Relaxed crystal structures

NbGe3 (P4/mmm), relaxed in r2SCAN:
{"group": "P4/mmm", "cell": {"a": 2.79, "c": 9.635}, "sites": [["Nb", "1a", 0, 0, 0], ["Ge", "1d", 0.5, 0.5, 0.5], ["Ge", "2h", 0.5, 0.5, 0.2149]]}

NbGe3 (Cmcm), relaxed in r2SCAN:
{"group": "Cmcm", "cell": {"a": 3.803, "b": 19.379, "c": 3.753}, "sites": [["Nb", "4c", 0, 0.4126, 0.25], ["Ge", "4c", 0, 0.0462, 0.25], ["Ge", "4c", 0, 0.8141, 0.25], ["Ge", "4c", 0, 0.6864, 0.25]]}

NbGe3 (P42/mnm), relaxed in r2SCAN:
{"group": "P4_2/mnm", "cell": {"a": 6.654, "c": 7.381}, "sites": [["Nb", "4f", 0.3459, 0.3459, 0], ["Ge", "4c", 0, 0.5, 0], ["Ge", "8j", 0.1666, 0.1666, 0.2663]]}

NbGe3 (P2), relaxed in r2SCAN:
{"group": "P2", "cell": {"a": 5.028, "b": 33.476, "c": 8.557, "beta": 89.44}, "sites": [["Nb", "2e", 0.2406, 0, 0.2366], ["Ge", "2e", 0.2874, -0.0109, 0.6045], ["Ge", "2e", 0.262, -0.003, 0.9148], ["Nb", "1a", 0, 0.0651, 0], ["Nb", "1d", 0.5, 0.0609, 0.5], ["Ge", "2e", -0.0085, 0.0628, 0.3349], ["Ge", "2e", 0.5063, 0.0648, 0.1665], ["Nb", "1c", 0.5, 0.1325, 0], ["Nb", "1b", 0, 0.1319, 0.5], ["Ge", "2e", 0.5022, 0.1308, 0.3334], ["Ge", "2e", -0.0046, 0.1312, 0.1713], ["Nb", "2e", 0.2498, 0.1989, 0.2501], ["Ge", "2e", 0.2514, 0.1988, 0.5867], ["Ge", "2e", 0.248, 0.1988, 0.9126], ["Nb", "1a", 0, 0.2664, 0], ["Nb", "1d", 0.5, 0.2664, 0.5], ["Ge", "2e", -0.0056, 0.2664, 0.3321], ["Ge", "2e", 0.5056, 0.2663, 0.1682], ["Nb", "1c", 0.5, 0.3342, 0], ["Nb", "1b", 0, 0.3341, 0.5], ["Ge", "2e", 0.5053, 0.334, 0.3321], ["Ge", "2e", -0.0047, 0.3339, 0.1682], ["Nb", "2e", 0.2491, 0.4013, 0.2507], ["Ge", "2e", 0.2496, 0.4015, 0.5864], ["Ge", "2e", 0.2503, 0.4013, 0.9126], ["Nb", "1a", 0, 0.4683, 0], ["Nb", "1d", 0.5, 0.4689, 0.5], ["Ge", "2e", -0.0031, 0.4697, 0.3328], ["Ge", "2e", 0.5045, 0.4685, 0.1693], ["Nb", "1c", 0.5, 0.5353, 0], ["Nb", "1b", 0, 0.5391, 0.5], ["Ge", "2e", 0.5069, 0.5364, 0.3295], ["Ge", "2e", -0.008, 0.5362, 0.1667], ["Nb", "2e", 0.2391, 0.6008, 0.2467], ["Ge", "2e", 0.2831, 0.6073, 0.5815], ["Ge", "2e", 0.2544, 0.6036, 0.91], ["Ge", "2e", 0.1702, 0.6711, 0.1033], ["Ge", "2e", 0.0859, 0.6733, 0.6305], ["Ge", "2e", 0.3721, 0.7371, 0.1227], ["Ge", "2e", 0.3805, 0.733, 0.6313], ["Ge", "2e", 0.1179, 0.7987, 0.1262], ["Ge", "2e", 0.1307, 0.7965, 0.6226], ["Ge", "2e", 0.3686, 0.8614, 0.1243], ["Ge", "2e", 0.3836, 0.8589, 0.628], ["Ge", "2e", 0.1444, 0.927, 0.1188], ["Ge", "2e", 0.1139, 0.9204, 0.624]]}

NbGe3 (F222), relaxed in r2SCAN:
{"group": "F222", "cell": {"a": 4.979, "b": 8.629, "c": 113.088}, "sites": [["Nb", "8g", 0, 0, 0.0797], ["Nb", "8g", 0, 0, 0.1401], ["Nb", "8g", 0, 0, 0.2001], ["Nb", "8g", 0, 0, 0.26], ["Nb", "8g", 0, 0, 0.3199], ["Nb", "8g", 0, 0, 0.38], ["Nb", "8h", 0.25, 0.25, 0.6004], ["Nb", "8h", 0.25, 0.25, 0.6601], ["Nb", "8h", 0.25, 0.25, 0.72], ["Ge", "8g", 0, 0, 0.4382], ["Ge", "8g", 0, 0, 0.4653], ["Ge", "8g", 0, 0, 0.4883], ["Ge", "16k", 0.0003, 0.1643, 0.0351], ["Ge", "16k", 0.0002, 0.1674, 0.9884], ["Ge", "16k", 0.0034, 0.1744, 0.9416], ["Ge", "16k", 0.0041, 0.1681, 0.3599], ["Ge", "16k", 0.005, 0.1683, 0.1801], ["Ge", "16k", 0.0049, 0.1683, 0.24], ["Ge", "16k", 0.0048, 0.1683, 0.2999], ["Ge", "16k", 0.0053, 0.1747, 0.4195], ["Ge", "16k", 0.0072, 0.1684, 0.1202], ["Ge", "16k", 0.2464, 0.0848, 0.1001], ["Ge", "16k", 0.2497, 0.0868, 0.1601], ["Ge", "16k", 0.25, 0.0867, 0.22]]}

NbGe3 (I4/mmm), relaxed in r2SCAN:
{"group": "I4/mmm", "cell": {"a": 3.41, "c": 24.18}, "sites": [["Nb", "4e", 0, 0, 0.1621], ["Ge", "4e", 0, 0, 0.0504], ["Ge", "4e", 0, 0, 0.3956], ["Ge", "4e", 0, 0, 0.2799]]}

NbGe3 (P2221), relaxed in r2SCAN:
{"group": "P222_1", "cell": {"a": 43.089, "b": 6.689, "c": 4.986}, "sites": [["Nb", "2c", 0, 0.3334, 0.25], ["Ge", "2a", 0.0175, 0, 0], ["Ge", "4e", 0.0338, 0.3333, 0.7555], ["Nb", "2a", 0.9498, 0, 0], ["Ge", "4e", 0.0666, 0.3333, 0.2448], ["Ge", "2a", 0.083, 0, 0], ["Nb", "4e", 0.1004, 0.3334, 0.7504], ["Ge", "2a", 0.8822, 0, 0], ["Ge", "4e", 0.1343, 0.3339, 0.2558], ["Nb", "2a", 0.1506, 0, 0], ["Ge", "4e", 0.1672, 0.3329, 0.7454], ["Ge", "2a", 0.8167, 0, 0], ["Nb", "4e", 0.2007, 0.3335, 0.2512], ["Ge", "2a", 0.2186, 0, 0], ["Ge", "4e", 0.235, 0.3351, 0.7566], ["Nb", "2a", 0.7507, 0, 0], ["Ge", "4e", 0.2687, 0.3308, 0.2445], ["Ge", "2a", 0.2842, 0, 0], ["Nb", "4e", 0.3017, 0.3355, 0.7474], ["Ge", "2a", 0.685, 0, 0], ["Ge", "4e", 0.338, 0.3262, 0.2424], ["Ge", "4e", 0.3652, 0.2752, 0.7316], ["Ge", "2a", 0.6029, 0, 0], ["Ge", "2b", 0.4015, 0.5, 0], ["Ge", "4e", 0.4329, 0.2442, 0.2527], ["Ge", "2a", 0.4668, 0, 0], ["Ge", "2b", 0.5341, 0.5, 0], ["Ge", "2d", 0.5, 0.7479, 0.25]]}

NbGe3 (P-1), relaxed in r2SCAN:
{"group": "P-1", "cell": {"a": 5.038, "b": 6.199, "c": 46.421, "alpha": 94.83, "beta": 91.24, "gamma": 89.87}, "sites": [["Nb", "2i", 0.8806, 0.0216, 0.0339], ["Nb", "2i", 0.633, 0.5214, 0.0339], ["Ge", "2i", 0.3769, 0.8508, 0.0126], ["Ge", "2i", 0.1281, 0.3504, 0.0125], ["Ge", "2i", 0.3852, 0.1925, 0.0552], ["Ge", "2i", 0.1371, 0.6922, 0.0552], ["Nb", "2i", 0.3945, 0.5657, 0.1017], ["Nb", "2i", 0.1468, 0.0655, 0.1017], ["Ge", "2i", 0.8902, 0.3945, 0.0803], ["Ge", "2i", 0.6422, 0.8941, 0.0803], ["Ge", "2i", 0.8993, 0.7355, 0.123], ["Ge", "2i", 0.6504, 0.2353, 0.123], ["Nb", "2i", 0.9064, 0.1079, 0.1694], ["Nb", "2i", 0.6606, 0.6073, 0.1693], ["Ge", "2i", 0.4033, 0.9364, 0.148], ["Ge", "2i", 0.1565, 0.4356, 0.148], ["Ge", "2i", 0.4144, 0.2778, 0.191], ["Ge", "2i", 0.1619, 0.7772, 0.1907], ["Nb", "2i", 0.4197, 0.6418, 0.2362], ["Nb", "2i", 0.1757, 0.1456, 0.2368], ["Ge", "2i", 0.9165, 0.474, 0.2161], ["Ge", "2i", 0.6692, 0.9727, 0.216], ["Ge", "2i", 0.939, 0.8163, 0.2581], ["Ge", "2i", 0.6669, 0.3112, 0.2581], ["Nb", "2i", 0.931, 0.1771, 0.3021], ["Nb", "2i", 0.688, 0.6757, 0.3004], ["Ge", "2i", 0.4194, 0.0158, 0.288], ["Ge", "2i", 0.192, 0.5133, 0.2859], ["Ge", "2i", 0.489, 0.3474, 0.3275], ["Ge", "2i", 0.1253, 0.831, 0.3281], ["Ge", "2i", 0.0902, 0.2769, 0.3575], ["Ge", "2i", 0.5761, 0.7778, 0.356], ["Ge", "2i", 0.8465, 0.5552, 0.3895], ["Ge", "2i", 0.3592, 0.0596, 0.3898], ["Ge", "2i", 0.1072, 0.8266, 0.4206], ["Ge", "2i", 0.6167, 0.3256, 0.4219], ["Ge", "2i", 0.8697, 0.0941, 0.4532], ["Ge", "2i", 0.3639, 0.5957, 0.4523], ["Ge", "2i", 0.1244, 0.3664, 0.4843], ["Ge", "2i", 0.6196, 0.8641, 0.4841]]}

NbGe3 (P-1), relaxed in r2SCAN:
{"group": "P-1", "cell": {"a": 5.056, "b": 6.115, "c": 47.186, "alpha": 91.73, "beta": 91.48, "gamma": 89.89}, "sites": [["Nb", "2i", 0.8797, 0.007, 0.0334], ["Nb", "2i", 0.6363, 0.5066, 0.0334], ["Ge", "2i", 0.3763, 0.8446, 0.0122], ["Ge", "2i", 0.1296, 0.3444, 0.0122], ["Ge", "2i", 0.3864, 0.1693, 0.0545], ["Ge", "2i", 0.1398, 0.6691, 0.0545], ["Nb", "2i", 0.3957, 0.5212, 0.1001], ["Nb", "2i", 0.1522, 0.0207, 0.1001], ["Ge", "2i", 0.8922, 0.3587, 0.0789], ["Ge", "2i", 0.6456, 0.8584, 0.0789], ["Ge", "2i", 0.9025, 0.6832, 0.1212], ["Ge", "2i", 0.6556, 0.183, 0.1211], ["Nb", "2i", 0.9109, 0.0349, 0.1667], ["Nb", "2i", 0.6687, 0.5343, 0.1667], ["Ge", "2i", 0.4078, 0.8724, 0.1456], ["Ge", "2i", 0.1622, 0.3722, 0.1456], ["Ge", "2i", 0.4199, 0.1964, 0.188], ["Ge", "2i", 0.1703, 0.6963, 0.1879], ["Nb", "2i", 0.4273, 0.5441, 0.2329], ["Nb", "2i", 0.1848, 0.0441, 0.233], ["Ge", "2i", 0.9232, 0.3842, 0.2126], ["Ge", "2i", 0.6791, 0.8837, 0.2126], ["Ge", "2i", 0.9402, 0.704, 0.2548], ["Ge", "2i", 0.6838, 0.2041, 0.2548], ["Nb", "2i", 0.9287, 0.056, 0.2994], ["Nb", "2i", 0.712, 0.5539, 0.2989], ["Ge", "2i", 0.43, 0.8908, 0.2798], ["Ge", "2i", 0.2061, 0.3884, 0.2798], ["Ge", "2i", 0.4725, 0.224, 0.3253], ["Ge", "2i", 0.1814, 0.7261, 0.3244], ["Ge", "2i", 1.0331, 0.3557, 0.3432], ["Ge", "2i", 0.6277, 0.8409, 0.3431], ["Ge", "2i", 1.0042, 0.4339, 0.3944], ["Ge", "2i", 0.6976, 0.7685, 0.3938], ["Ge", "2i", 0.3589, 0.6102, 0.4231], ["Ge", "2i", 0.8553, 0.1056, 0.4211], ["Ge", "2i", 0.125, 0.8777, 0.4537], ["Ge", "2i", 0.601, 0.3516, 0.4534], ["Ge", "2i", 0.3663, 0.1271, 0.4864], ["Ge", "2i", 0.8766, 0.6154, 0.4827]]}

NbGe3 (P21/c), relaxed in r2SCAN:
{"group": "P2_1/c", "cell": {"a": 45.55, "b": 3.76, "c": 7.101, "beta": 93.54}, "sites": [["Nb", "4e", 0.0316, 0.25, 0.0125], ["Nb", "4e", 0.0937, 0.2502, 0.2872], ["Nb", "4e", 0.184, 0.7502, 0.0731], ["Nb", "4e", 0.2462, 0.7323, 0.8505], ["Ge", "4e", 0.0215, 0.75, 0.2586], ["Ge", "4e", 0.0749, 0.75, 0.0297], ["Ge", "4e", 0.1386, 0.7494, 0.8051], ["Ge", "4e", 0.1396, 0.25, 0.0554], ["Ge", "4e", 0.2035, 0.2481, 0.8309], ["Ge", "4e", 0.2553, 0.2465, 0.604], ["Ge", "4e", 0.3054, 0.5649, 0.8862], ["Ge", "4e", 0.3273, 0.0514, 0.0761], ["Ge", "4e", 0.3811, 0.0183, 0.1016], ["Ge", "4e", 0.4002, 0.5147, 0.2857], ["Ge", "4e", 0.4541, 0.5051, 0.306], ["Ge", "4e", 0.4731, 0.0032, 0.4896]]}
